Relaxed crystal structures

Na2Nb3O6 (P63/mcm), relaxed in r2SCAN:
{"group": "P6_3/mcm", "cell": {"a": 5.113, "c": 11.636}, "sites": [["Na", "4d", "1/3", "2/3", 0], ["Nb", "6g", 0.3266, 0, 0.25], ["O", "12k", 0.6609, 0, 0.1429]]}

CsNb2O5 (Pnma), relaxed in r2SCAN:
{"group": "Pnma", "cell": {"a": 6.576, "b": 3.99, "c": 19.8}, "sites": [["Cs", "4c", 0.227, 0.75, 0.1929], ["Nb", "4c", 0.3206, 0.25, 0.0272], ["Nb", "4c", 0.782, 0.25, 0.1041], ["O", "4c", 0.6656, 0.25, 0.9896], ["O", "4c", 0.2457, 0.25, 0.9225], ["O", "4c", 0.472, 0.25, 0.1082], ["O", "4c", 0.0636, 0.25, 0.0679], ["O", "4c", 0.8419, 0.25, 0.1915]]}

InNb2O5 (Pnma), relaxed in r2SCAN:
{"group": "Pnma", "cell": {"a": 6.601, "b": 3.843, "c": 21.327}, "sites": [["In", "4c", 0.3332, 0.75, 0.2451], ["Nb", "4c", 0.3018, 0.25, 0.0309], ["Nb", "4c", 0.7629, 0.25, 0.0989], ["O", "4c", 0.6491, 0.25, 0.9919], ["O", "4c", 0.2507, 0.25, 0.9304], ["O", "4c", 0.4599, 0.25, 0.1028], ["O", "4c", 0.047, 0.25, 0.0616], ["O", "4c", 0.8208, 0.25, 0.1809]]}

InTiNbO5 (Pnma), no spin, relaxed in r2SCAN:
{"group": "Pnma", "cell": {"a": 6.46, "b": 3.79, "c": 18.71}, "sites": [["In", "4c", 0.2776, 0.75, 0.2032], ["Ti", "4c", 0.323, 0.25, 0.0343], ["Nb", "4c", 0.7814, 0.25, 0.1072], ["O", "4c", 0.6425, 0.25, 0.9906], ["O", "4c", 0.2404, 0.25, 0.9222], ["O", "4c", 0.4684, 0.25, 0.1196], ["O", "4c", 0.0663, 0.25, 0.0697], ["O", "4c", 0.8379, 0.25, 0.2006]]}

TlNb2O5 (Pnma), relaxed in r2SCAN:
{"group": "Pnma", "cell": {"a": 6.619, "b": 3.908, "c": 18.879}, "sites": [["Tl", "4c", 0.2254, 0.75, 0.1995], ["Nb", "4c", 0.3046, 0.25, 0.0314], ["Nb", "4c", 0.7669, 0.25, 0.112], ["O", "4c", 0.6513, 0.25, 0.991], ["O", "4c", 0.2505, 0.25, 0.9214], ["O", "4c", 0.4603, 0.25, 0.1159], ["O", "4c", 0.0532, 0.25, 0.0711], ["O", "4c", 0.8288, 0.25, 0.2041]]}

CsNb3O6 (P-62m), relaxed in r2SCAN:
{"group": "P-62m", "cell": {"a": 5.133, "c": 7.551}, "sites": [["Cs", "1b", 0, 0, 0.5], ["Nb", "3f", 0.353, 0, 0], ["O", "6i", 0.6797, 0, 0.1589]]}

CsNb2O4 (Pmm2), relaxed in r2SCAN:
{"group": "Pmm2", "cell": {"a": 7.435, "b": 5.931, "c": 5.126}, "sites": [["Cs", "1c", 0.5, 0, 0.95], ["Cs", "1d", 0.5, 0.5, 0.3906], ["Nb", "1a", 0, 0, 0.3383], ["Nb", "1b", 0, 0.5, 0.3294], ["Nb", "2g", 0, 0.255, 0.8307], ["O", "2e", 0.1636, 0, 0.6698], ["O", "2f", 0.1644, 0.5, 0.6667], ["O", "4i", 0.1649, 0.247, 0.1665]]}

Tl6Ti5Nb7O30 (Cm), relaxed in r2SCAN:
{"group": "Cm", "cell": {"a": 19.288, "b": 11.434, "c": 6.483, "beta": 93.49}, "sites": [["Nb", "2a", 0.0338, 0, 0.6817], ["Ti", "4b", 0.0345, 0.3358, 0.6807], ["Nb", "2a", 0.1104, 0, 0.2419], ["Nb", "4b", 0.1079, 0.3334, 0.2359], ["O", "2a", 0.9943, 0, 0.351], ["O", "4b", 0.9925, 0.3327, 0.3456], ["O", "2a", 0.9252, 0, 0.7387], ["O", "4b", 0.9251, 0.3333, 0.7403], ["O", "2a", 0.1197, 0, 0.5527], ["O", "4b", 0.1169, 0.3339, 0.5474], ["O", "2a", 0.0717, 0, 0.9466], ["O", "4b", 0.0715, 0.3334, 0.9399], ["O", "2a", 0.1998, 0, 0.1949], ["O", "4b", 0.1979, 0.3335, 0.1931], ["Tl", "2a", 0.8098, 0, 0.211], ["Tl", "4b", 0.8128, 0.3351, 0.2211], ["Ti", "2a", 0.4706, 0, 0.3054], ["Ti", "4b", 0.9705, 0.1679, 0.3013], ["Nb", "2a", 0.3957, 0, 0.7519], ["Nb", "4b", 0.895, 0.1687, 0.7482], ["O", "2a", 0.5116, 0, 0.641], ["O", "4b", 0.0117, 0.1673, 0.6429], ["O", "2a", 0.5781, 0, 0.247], ["O", "4b", 0.0792, 0.1659, 0.2488], ["O", "2a", 0.3877, 0, 0.4412], ["O", "4b", 0.8882, 0.1659, 0.4398], ["O", "2a", 0.4318, 0, 0.048], ["O", "4b", 0.9325, 0.165, 0.0446], ["O", "2a", 0.3056, 0, 0.7916], ["O", "4b", 0.805, 0.1689, 0.7893], ["Tl", "2a", 0.6914, 0, 0.7743], ["Tl", "4b", 0.1982, 0.1743, 0.7871]]}

CsNb2O4 (Pmmn), relaxed in r2SCAN:
{"group": "Pmmn", "origin": 2, "cell": {"a": 14.861, "b": 5.918, "c": 5.142}, "sites": [["Cs", "4f", 0.0031, 0.25, 0.2785], ["Nb", "2a", 0.25, 0.25, 0.6661], ["Nb", "2b", 0.25, 0.75, 0.6503], ["Nb", "4e", 0.25, 0.5065, 0.1568], ["O", "4f", 0.168, 0.25, -0.009], ["O", "4f", 0.8321, 0.25, 0.0088], ["O", "8g", 0.1675, 0.4963, 0.4903]]}

CsNb2O4 (P4/mmm), relaxed in r2SCAN:
{"group": "P4/mmm", "cell": {"a": 4.157, "c": 16.668}, "sites": [["Nb", "2f", 0, 0.5, 0], ["O", "1a", 0, 0, 0], ["Nb", "2h", 0.5, 0.5, 0.1305], ["O", "4i", 0, 0.5, 0.1249], ["Cs", "2g", 0, 0, 0.2533], ["O", "2h", 0.5, 0.5, 0.2547], ["Nb", "2h", 0.5, 0.5, 0.3771], ["O", "4i", 0, 0.5, 0.3762], ["Cs", "1b", 0, 0, 0.5], ["O", "1d", 0.5, 0.5, 0.5]]}
